Relaxed surfaces of BaMnF6 (R-3m)

Miller indices refer to the conventional cell with roughly a = 7.5 Å, c = 7.2 Å. A slab's termination, or an adsorbate's site, needn't be the most stable one. Unless it was free, the lattice is the bulk crystal's, which may come from another functional.

A (11-20) slab (3 Ba, 18 F and 3 Mn atoms, net moment 9 μB), relaxed in r2SCAN+U:
24
Lattice="4.8532 0 0 -1.4202 6.1804 0 0 0 25.6613" pbc="T T F"
F 0.6 2.392 7.897
F 2.833 3.789 7.897
F 2.545 1.458 9.102
Mn 1.717 3.09 9.101
F 0.888 4.722 9.102
Ba 0 0 9.251
F 0.588 2.451 10.403
F 2.845 3.73 10.403
F 3.586 0.598 11.577
F -0.153 5.583 11.577
Mn 2.427 0 12.831
F 1.683 1.646 12.831
Ba -0.71 3.09 12.831
F 1.75 4.534 12.831
F 3.586 0.598 14.085
F -0.153 5.583 14.085
F 0.588 2.451 15.258
F 2.845 3.73 15.258
Ba 0 0 16.41
F 2.545 1.458 16.56
Mn 1.717 3.09 16.56
F 0.888 4.722 16.56
F 0.6 2.392 17.764
F 2.833 3.789 17.764

A (10-10) slab (5 Ba, 30 F and 5 Mn atoms, net moment 15 μB), relaxed in r2SCAN+U:
40
Lattice="7.0699 0 0 0 7.3484 0 0 0 27.1868" pbc="T T F"
F 4.743 3.674 7.953
F 2.482 2.45 8.636
F 2.482 4.898 8.636
Mn 3.588 3.674 9.328
Ba 0.084 3.674 9.483
F 2.332 0 10.078
F 4.684 2.384 10.077
F 4.684 4.965 10.077
F 0.109 1.247 10.628
F 0.109 6.102 10.628
F 2.514 3.674 10.829
Mn 1.178 0 11.423
Ba 4.667 0 11.517
F 6.976 3.674 12.141
F 2.203 1.259 12.223
F 2.203 6.09 12.223
F 0.018 0 12.841
F 4.808 2.417 12.878
F 4.808 4.932 12.878
Ba 2.357 3.674 13.593
Mn 5.892 3.674 13.593
F 4.695 0 14.346
F 6.976 2.417 14.308
F 6.976 4.932 14.308
F 2.51 1.259 14.964
F 4.807 3.674 15.046
F 2.51 6.09 14.964
Ba 0.046 0 15.67
Mn 3.536 0 15.764
F 2.2 3.674 16.358
F 4.604 1.247 16.559
F 4.604 6.102 16.559
F 2.381 0 17.109
F 0.03 2.384 17.11
F 0.03 4.965 17.11
Ba 4.629 3.674 17.704
Mn 1.125 3.674 17.859
F 2.231 2.45 18.55
F 2.231 4.898 18.55
F 7.04 3.674 19.234
